Relaxed structures from a DFT study of one In atom on free-standing monolayer 1H-WSe2 with two neighbouring empty Se columns

They can include metastable forms and reference structures, such as a clean host or a free molecule. Learned potentials proposed many of the starting structures, and made any amorphous part.

A slab (InSe50W27, net moment 1 μB), relaxed in r2SCAN+rVV10:
78
Lattice="14.8463 8.5715 0 -14.8463 8.5715 0 0 0 17" pbc="T T F"
Se -5.745 4.265 6.24
Se -7.459 7.139 6.242
Se -4.108 7.119 6.239
Se -0.809 7.112 6.236
Se 2.482 7.085 6.241
Se 5.809 7.122 6.244
Se 9.197 7.165 6.25
Se -5.767 10 6.241
Se -2.438 10.016 6.233
Se 0.848 9.995 6.232
Se 4.136 10 6.237
Se 7.489 9.99 6.239
Se 10.924 9.996 6.249
Se -7.398 12.851 6.239
Se -4.04 12.897 6.24
Se 2.41 12.949 6.245
Se 5.763 12.859 6.24
Se -0.724 12.965 6.229
Se -2.179 15.832 6.189
Se 0.779 4.121 6.26
Se -2.404 4.174 6.256
Se 4.095 4.204 6.25
Se -10.885 7.162 6.258
Se -12.654 9.826 6.255
Se -9.145 9.981 6.25
W 0.525 2.22 7.923
W -2.176 2.273 7.901
W -7.42 5.226 7.898
W -4.091 5.199 7.898
W -0.801 5.194 7.907
W 2.457 5.16 7.903
W 5.777 5.202 7.898
W -12.67 7.947 7.914
W -9.144 8.083 7.902
W -5.775 8.081 7.895
W -2.453 8.091 7.895
W 0.839 8.074 7.895
W 4.139 8.076 7.895
W 7.494 8.083 7.895
W 10.923 8.109 7.895
W -10.84 10.869 7.907
W -7.44 10.94 7.895
W 5.802 10.943 7.895
W 9.164 10.933 7.895
W -4.088 10.971 7.891
W -0.778 10.99 7.889
W 2.473 10.975 7.892
W -5.712 13.818 7.893
W 4.085 13.829 7.898
W -2.358 13.904 7.885
W 0.814 14.072 7.888
W -0.541 16.558 7.869
Se 5.81 7.125 9.547
Se 9.198 7.161 9.54
Se -5.763 10.002 9.546
Se -2.436 10.021 9.55
Se 10.916 9.992 9.544
Se -4.036 12.899 9.54
Se 2.404 12.946 9.539
Se -0.726 12.964 9.544
Se -2.412 4.187 9.551
Se 0.786 4.156 9.564
Se 4.104 4.214 9.552
Se -5.749 4.264 9.554
Se -7.455 7.139 9.554
Se -4.108 7.124 9.553
Se -0.81 7.125 9.562
Se 2.484 7.096 9.553
Se -10.873 7.151 9.554
Se -12.618 9.835 9.58
Se -9.134 9.983 9.55
Se 0.846 10 9.551
Se 4.134 10.002 9.551
Se 7.487 9.989 9.551
Se -7.393 12.852 9.55
Se 5.762 12.855 9.553
Se -2.16 15.825 9.583
In -0.763 1.497 10.811

A slab (InSe50W27, net moment 1 μB), relaxed in r2SCAN+rVV10:
78
Lattice="14.8463 8.5715 0 -14.8463 8.5715 0 0 0 17" pbc="T T F"
Se 0.815 0.543 6.317
Se -5.757 4.336 6.339
Se 4.172 4.317 6.307
Se 7.494 4.332 6.331
Se -2.418 4.355 6.301
Se -0.773 7.127 6.345
Se -4.115 7.186 6.331
Se 5.849 7.19 6.329
Se 9.2 7.208 6.322
Se -9.072 10.037 6.321
Se -5.731 10.034 6.321
Se -2.407 10.01 6.322
Se 0.887 9.984 6.335
Se 4.167 10.013 6.334
Se 7.496 10.06 6.326
Se 10.918 10.068 6.338
Se -4.024 12.891 6.311
Se -0.707 12.893 6.29
Se 2.479 12.912 6.329
Se -2.264 15.766 6.267
Se 0.834 4.066 6.403
Se 2.511 7.074 6.378
Se -7.503 7.212 6.387
Se -10.945 7.266 6.375
Se 5.749 12.921 6.359
W 0.111 2.292 8.042
W -2.295 2.574 8.003
W 2.558 5.133 8.04
W -0.781 5.226 8.021
W -7.428 5.272 8.007
W -4.112 5.296 8.001
W 5.834 5.288 7.991
W -5.765 8.146 7.997
W -2.436 8.108 7.997
W 0.861 8.086 8.007
W 4.178 8.104 8
W 7.521 8.149 7.979
W 10.908 8.137 7.965
W -9.195 8.21 8.037
W -7.377 10.98 7.986
W -4.056 10.982 7.976
W -0.752 10.968 7.986
W 2.515 10.962 8
W 5.809 10.983 7.998
W 9.159 10.997 7.988
W -2.333 13.84 7.965
W -5.669 13.858 7.969
W 0.857 13.888 7.992
W 4.07 13.884 8.023
W -0.474 16.258 7.961
W 4.36 2.562 8.071
W -12.772 7.689 8.05
Se 7.521 4.345 9.637
Se -7.47 7.2 9.642
Se 5.872 7.199 9.648
Se 9.211 7.204 9.615
Se -2.415 10.027 9.648
Se 7.506 10.046 9.648
Se 10.912 10.042 9.631
Se -5.713 10.05 9.649
Se -4.02 12.9 9.625
Se -2.279 15.759 9.644
Se 0.825 4.085 9.687
Se -5.751 4.321 9.657
Se -2.439 4.348 9.714
Se -0.783 7.147 9.672
Se 2.513 7.11 9.653
Se -10.927 7.245 9.726
Se -4.114 7.192 9.666
Se -8.97 10.046 9.742
Se 0.875 9.997 9.66
Se 4.17 10.013 9.666
Se -0.729 12.902 9.671
Se 2.456 12.901 9.678
Se 5.762 12.903 9.66
Se 0.629 0.462 9.77
Se 4.226 4.406 9.761
In 3.005 1.782 10.733

A slab (InSe50W27, net moment 1 μB), relaxed in r2SCAN+rVV10:
78
Lattice="14.8463 8.5715 0 -14.8463 8.5715 0 0 0 17" pbc="T T F"
In 3.603 2.081 5.795
Se 0.688 4.222 7.779
Se -5.77 4.281 7.85
Se -2.483 4.279 7.836
Se -10.845 7.057 7.779
Se -7.474 7.141 7.849
Se 2.446 7.1 7.849
Se -4.151 7.179 7.848
Se -0.861 7.181 7.841
Se 0.822 10.007 7.85
Se 4.14 9.959 7.848
Se 10.904 10.045 7.85
Se 5.788 12.808 7.842
Se 2.463 12.855 7.837
Se -0.695 12.995 7.849
Se 1.807 1.044 7.897
Se 4.011 4.187 7.873
Se 7.446 4.3 7.857
Se 5.807 7.106 7.861
Se 9.246 7.201 7.884
Se 12.86 7.426 7.896
Se -9.215 9.952 7.873
Se -5.789 10.05 7.86
Se 7.491 9.975 7.851
Se -2.463 10.073 7.851
Se -3.987 12.98 7.884
W 3.821 2.207 9.471
W -2.274 2.432 9.51
W 0.343 2.428 9.492
W -7.434 5.225 9.507
W 2.363 5.162 9.493
W 5.749 5.182 9.504
W -4.141 5.261 9.509
W -0.871 5.262 9.5
W 9.144 5.28 9.513
W -12.569 7.658 9.492
W -9.194 8.038 9.493
W 4.126 8.047 9.506
W -5.814 8.123 9.506
W -2.496 8.15 9.509
W 0.806 8.094 9.507
W 7.5 8.082 9.513
W 10.985 8.196 9.519
W 2.485 10.928 9.509
W 5.809 10.908 9.509
W 9.144 10.95 9.513
W -7.484 10.961 9.504
W -4.097 11.027 9.512
W -0.792 11.018 9.513
W 4.121 13.759 9.501
W -2.256 13.99 9.518
W 0.966 13.959 9.51
W -0.298 16.959 9.525
Se 1.866 1.078 11.076
Se 4.002 4.141 11.103
Se 9.24 7.199 11.148
Se 12.86 7.426 11.147
Se -9.26 9.968 11.103
Se -3.992 12.976 11.147
Se 0.698 4.213 11.204
Se -5.773 4.287 11.171
Se -2.474 4.284 11.178
Se 7.428 4.289 11.157
Se -10.848 7.071 11.205
Se 2.449 7.082 11.156
Se 5.8 7.095 11.156
Se -7.488 7.153 11.156
Se -4.154 7.18 11.169
Se -0.857 7.173 11.17
Se -5.802 10.048 11.156
Se 0.825 10.002 11.171
Se 4.14 9.956 11.169
Se 7.487 9.976 11.174
Se -2.463 10.069 11.174
Se 10.905 10.052 11.179
Se 5.783 12.816 11.17
Se 2.472 12.86 11.178
Se -0.689 12.992 11.18

A slab (InSe50W27, net moment 1 μB), relaxed in r2SCAN+rVV10:
78
Lattice="14.8463 8.5715 0 -14.8463 8.5715 0 0 0 17" pbc="T T F"
Se -9.015 10.007 6.024
Se 0.805 4.083 6.112
Se -5.747 4.332 6.111
Se -2.431 4.253 6.131
Se 4.148 4.288 6.053
Se -0.791 7.11 6.136
Se -10.885 7.218 6.104
Se -7.447 7.195 6.126
Se -4.093 7.176 6.111
Se 5.835 7.155 6.113
Se 9.182 7.211 6.137
Se 12.576 7.327 6.124
Se -13.95 9.043 6.084
Se -2.397 10.046 6.118
Se 0.868 9.996 6.116
Se 4.169 9.979 6.103
Se 7.479 10.032 6.114
Se -5.7 10.053 6.112
Se 10.834 10.071 6.122
Se -7.354 12.893 6.128
Se 2.555 12.855 6.056
Se 5.803 12.884 6.097
Se -3.996 12.952 6.14
Se -0.679 13 6.134
Se 2.497 7.06 6.155
W 0.312 2.302 7.794
W -2.382 2.382 7.826
W 2.502 5.082 7.784
W -0.795 5.178 7.803
W -7.412 5.267 7.767
W -4.105 5.272 7.782
W 5.786 5.252 7.774
W 9.162 5.296 7.782
W -12.741 7.516 7.753
W -5.746 8.14 7.769
W -2.437 8.118 7.781
W 0.852 8.085 7.782
W 4.177 8.078 7.776
W 7.488 8.127 7.78
W -9.131 8.202 7.76
W 10.848 8.203 7.806
W 13.918 8.641 7.807
W 2.531 10.933 7.77
W -7.382 10.955 7.768
W -4.038 11.013 7.777
W -0.744 11.006 7.778
W 5.806 10.971 7.769
W 9.118 11.008 7.781
W -10.442 11.07 7.765
W 4.147 13.833 7.761
W 1.101 13.872 7.767
W -2.329 13.957 7.79
Se -5.767 4.343 9.442
Se -0.789 7.132 9.442
Se 2.503 7.067 9.407
Se -10.881 7.217 9.408
Se -7.456 7.198 9.402
Se -4.106 7.187 9.442
Se 5.831 7.151 9.44
Se 9.161 7.198 9.441
Se -5.709 10.049 9.431
Se -2.399 10.049 9.439
Se 0.874 10.004 9.438
Se 4.169 9.985 9.44
Se 7.462 10.036 9.438
Se -7.361 12.883 9.421
Se -4.004 12.94 9.426
Se 5.797 12.889 9.432
Se -0.665 12.995 9.422
Se 0.814 4.097 9.48
Se -2.454 4.304 9.479
Se 4.159 4.275 9.495
Se 12.564 7.31 9.485
Se -13.866 9.037 9.481
Se -9.021 10 9.502
Se 10.772 10.067 9.49
Se 2.562 12.863 9.476
In -1.258 1.68 10.976

A slab (InSe50W27, net moment 1 μB), relaxed in r2SCAN+rVV10:
78
Lattice="14.8463 8.5715 0 -14.8463 8.5715 0 0 0 17" pbc="T T F"
Se 0.628 0.439 6.726
Se -5.604 9.924 6.748
Se -5.707 4.292 6.833
Se -2.39 4.295 6.783
Se 4.115 4.537 6.806
Se -7.356 7.11 6.82
Se -4.042 7.119 6.832
Se -0.754 7.117 6.842
Se 2.5 7.255 6.813
Se 5.831 7.402 6.752
Se -8.981 9.874 6.833
Se -2.398 9.996 6.834
Se 0.856 10.041 6.834
Se 10.909 10.011 6.846
Se 4.14 10.128 6.832
Se 7.51 10.099 6.837
Se -4.114 12.859 6.85
Se -0.786 12.896 6.805
Se 2.411 12.955 6.8
Se -2.347 15.716 6.808
Se 0.861 4.063 6.887
Se 7.318 4.238 6.921
Se 9.139 7.166 6.86
Se -10.91 7.252 6.852
Se 5.75 12.943 6.86
In 3.014 1.757 8.498
W 0.087 2.188 8.5
W -2.304 2.52 8.5
W 5.334 3.138 8.499
W -7.366 5.249 8.501
W -4.058 5.234 8.501
W -0.773 5.188 8.5
W 9.071 5.237 8.5
W 2.439 5.387 8.5
W 5.735 5.668 8.5
W -12.836 7.687 8.5
W -9.029 7.964 8.5
W -5.686 8.077 8.5
W -2.402 8.083 8.501
W 0.866 8.143 8.501
W 10.856 8.099 8.501
W 4.164 8.234 8.5
W 7.487 8.203 8.501
W -7.149 10.712 8.5
W -4.062 10.926 8.5
W -0.781 10.981 8.501
W 2.474 11.042 8.501
W 5.812 11.03 8.501
W 9.184 10.983 8.501
W -2.416 13.808 8.501
W 0.792 13.872 8.501
W 4.013 13.886 8.5
W -0.551 16.217 8.501
Se 0.861 4.063 10.113
Se 7.318 4.238 10.078
Se 9.139 7.166 10.14
Se -10.91 7.253 10.148
Se 5.75 12.943 10.141
Se -5.707 4.292 10.168
Se -2.39 4.295 10.218
Se 4.115 4.536 10.194
Se -7.357 7.11 10.18
Se -4.042 7.119 10.169
Se -0.754 7.117 10.159
Se 2.5 7.255 10.188
Se 5.831 7.401 10.249
Se -8.982 9.875 10.166
Se -2.398 9.996 10.167
Se 0.856 10.041 10.167
Se 10.909 10.011 10.155
Se 4.14 10.127 10.169
Se 7.51 10.099 10.165
Se -4.114 12.859 10.151
Se -0.786 12.896 10.196
Se 2.411 12.955 10.201
Se -2.347 15.716 10.193
Se 0.629 0.44 10.274
Se -5.605 9.924 10.253

A slab (InSe50W27, net moment 1 μB), relaxed in r2SCAN+rVV10:
78
Lattice="14.8463 8.5715 0 -14.8463 8.5715 0 0 0 17" pbc="T T F"
Se 0.997 0.664 6.239
Se 0.743 4.182 6.315
Se -5.763 4.306 6.322
Se -2.448 4.327 6.303
Se 7.444 4.306 6.327
Se 2.478 7.085 6.34
Se 5.811 7.132 6.322
Se -10.873 7.165 6.278
Se -7.487 7.181 6.335
Se -4.139 7.184 6.321
Se -0.824 7.172 6.323
Se 9.204 7.189 6.32
Se -5.781 10.041 6.321
Se -2.449 10.046 6.316
Se 0.849 9.997 6.316
Se 4.144 9.989 6.31
Se 7.493 10.01 6.311
Se 10.934 10.062 6.347
Se -4.028 12.92 6.322
Se -0.711 12.933 6.305
Se 2.449 12.903 6.305
Se 5.768 12.863 6.315
Se -2.174 15.813 6.252
Se 4.067 4.19 6.366
Se -9.188 10.011 6.36
W -0.33 16.385 7.873
W 0.265 2.42 7.981
W -2.252 2.549 8.016
W 2.443 5.158 8.005
W 5.769 5.224 7.984
W -7.437 5.251 7.979
W -4.133 5.28 7.989
W -0.838 5.275 8.002
W -12.605 7.749 7.963
W -9.188 8.115 7.992
W -5.799 8.134 7.981
W -2.475 8.139 7.984
W 0.833 8.097 7.987
W 4.146 8.08 7.978
W 7.5 8.105 7.969
W 10.932 8.134 7.953
W 5.804 10.943 7.969
W -7.449 10.964 7.981
W -4.096 11.001 7.976
W -0.78 10.988 7.979
W 2.492 10.957 7.975
W 9.148 10.971 7.976
W -5.703 13.847 7.968
W 4.09 13.821 7.973
W -2.32 13.901 7.964
W 0.878 13.947 7.981
W 4.036 2.332 8.073
Se 2.126 1.248 9.457
Se -5.775 4.3 9.639
Se 7.458 4.312 9.629
Se 2.484 7.108 9.638
Se 5.824 7.143 9.631
Se -7.48 7.171 9.629
Se -4.145 7.193 9.647
Se 9.216 7.194 9.606
Se -5.774 10.046 9.638
Se 0.853 10.008 9.643
Se 4.15 9.995 9.636
Se 7.487 10.006 9.629
Se 10.9 10.033 9.623
Se -2.452 10.054 9.643
Se -4.025 12.934 9.616
Se 2.455 12.895 9.648
Se 5.764 12.855 9.63
Se -2.133 15.86 9.597
Se 0.747 4.226 9.684
Se 4.105 4.245 9.674
Se -2.472 4.358 9.698
Se -10.86 7.125 9.678
Se -0.827 7.19 9.659
Se -9.128 10.007 9.67
Se -0.719 12.941 9.65
In -0.828 1.429 10.761

A slab (InSe50W27, net moment 1 μB), relaxed in r2SCAN+rVV10:
78
Lattice="14.8463 8.5715 0 -14.8463 8.5715 0 0 0 17" pbc="T T F"
Se 0.848 0.565 6.134
Se -2.425 4.345 6.149
Se 4.152 4.334 6.076
Se -10.897 7.217 6.101
Se -4.109 7.192 6.146
Se -9.054 10.023 6.069
Se 4.168 9.998 6.142
Se -5.727 10.05 6.139
Se -0.713 12.908 6.129
Se 2.473 12.893 6.125
Se 5.772 12.889 6.142
Se 0.798 4.08 6.206
Se -5.748 4.322 6.15
Se 7.49 4.33 6.161
Se -0.78 7.133 6.17
Se 2.505 7.081 6.187
Se -7.476 7.201 6.168
Se 5.857 7.179 6.154
Se 9.229 7.206 6.181
Se -2.412 10.024 6.153
Se 0.878 9.986 6.152
Se 7.51 10.038 6.153
Se 10.936 10.059 6.206
Se -4.007 12.914 6.165
Se -2.208 15.801 6.157
W 4.376 2.552 7.798
W 2.538 5.125 7.829
W -7.426 5.266 7.8
W -4.127 5.304 7.821
W 5.801 5.272 7.809
W -12.68 7.671 7.791
W -2.439 8.117 7.821
W 0.861 8.09 7.825
W 4.18 8.096 7.815
W 7.525 8.136 7.816
W 10.933 8.136 7.84
W -9.193 8.194 7.79
W -5.766 8.153 7.801
W -7.403 10.954 7.799
W -4.059 10.99 7.811
W -0.751 10.972 7.816
W 2.518 10.957 7.808
W 5.811 10.97 7.805
W 9.152 11.002 7.821
W -5.672 13.851 7.815
W -2.31 13.865 7.825
W 0.882 13.891 7.807
W 4.092 13.859 7.794
W -0.389 16.295 7.84
W 0.135 2.318 7.861
W -2.309 2.585 7.881
W -0.794 5.239 7.858
Se -7.487 7.205 9.423
Se 0.822 4.108 9.5
Se -5.775 4.336 9.477
Se 4.171 4.315 9.545
Se 2.517 7.091 9.459
Se -10.889 7.217 9.475
Se -4.132 7.209 9.48
Se -0.781 7.168 9.5
Se 5.855 7.173 9.473
Se 9.207 7.19 9.467
Se -13.9 9.094 9.532
Se -9.061 10.017 9.519
Se -5.739 10.047 9.467
Se -2.417 10.032 9.479
Se 0.885 9.999 9.48
Se 4.17 10.007 9.475
Se 7.49 10.041 9.473
Se 10.863 10.046 9.492
Se -7.361 12.889 9.454
Se -4.015 12.904 9.469
Se -0.7 12.904 9.5
Se 2.484 12.902 9.48
Se 5.766 12.897 9.454
Se -2.215 15.785 9.526
Se -2.471 4.417 9.554
In -1.275 1.896 10.931

A slab (InSe50W27, net moment 1 μB), relaxed in r2SCAN+rVV10:
78
Lattice="14.8463 8.5715 0 -14.8463 8.5715 0 0 0 17" pbc="T T F"
Se -2.434 4.266 6.325
Se 4.145 4.273 6.314
Se 7.487 4.327 6.324
Se -5.767 4.351 6.329
Se -4.102 7.177 6.328
Se 5.814 7.167 6.316
Se 9.142 7.217 6.305
Se 12.513 7.304 6.263
Se -13.978 9.011 6.312
Se -9.033 10.03 6.3
Se -5.705 10.045 6.323
Se -2.396 10.037 6.321
Se 0.866 9.994 6.335
Se 4.155 9.991 6.326
Se 7.455 10.058 6.317
Se 10.802 10.088 6.284
Se -4.014 12.939 6.316
Se 2.552 12.876 6.296
Se 5.776 12.914 6.339
Se -0.679 12.997 6.333
Se 0.809 4.037 6.369
Se 2.483 7.044 6.381
Se -0.792 7.095 6.353
Se -7.475 7.213 6.371
Se -10.918 7.263 6.396
W 0.264 2.244 8.045
W -2.401 2.373 7.987
W 2.502 5.08 8.031
W -0.797 5.16 8.017
W -7.423 5.278 8.001
W -4.105 5.272 7.995
W 5.809 5.268 7.979
W 9.156 5.308 7.963
W -12.816 7.525 8.035
W -5.749 8.141 7.994
W -2.441 8.115 7.993
W 0.841 8.079 8.002
W 4.161 8.082 7.992
W 7.472 8.143 7.97
W -9.132 8.224 8.033
W 10.81 8.207 7.96
W 13.834 8.609 7.957
W 2.521 10.938 7.996
W -7.361 10.984 7.984
W -4.039 11.014 7.973
W -0.754 11.01 7.984
W 5.794 10.983 7.992
W 9.112 11.012 7.981
W 1.072 13.873 7.998
W 4.127 13.857 8.016
W -2.357 13.953 7.96
W -10.46 11.071 8.063
Se 7.512 4.344 9.631
Se 2.49 7.078 9.636
Se -7.443 7.197 9.648
Se 5.836 7.173 9.643
Se 9.151 7.215 9.619
Se 12.498 7.295 9.639
Se 7.466 10.042 9.643
Se -5.688 10.061 9.642
Se -2.405 10.053 9.643
Se -4.013 12.95 9.61
Se -0.705 13.004 9.627
Se 0.8 4.063 9.721
Se -5.761 4.334 9.655
Se -2.455 4.252 9.672
Se 4.205 4.356 9.736
Se -0.802 7.115 9.655
Se -10.907 7.248 9.681
Se -4.101 7.18 9.66
Se 0.856 10.006 9.652
Se 4.161 9.988 9.661
Se 10.799 10.065 9.666
Se 2.536 12.862 9.709
Se 5.788 12.895 9.667
Se -14.139 8.891 9.763
Se -8.931 10.032 9.754
In -11.808 10.292 10.737
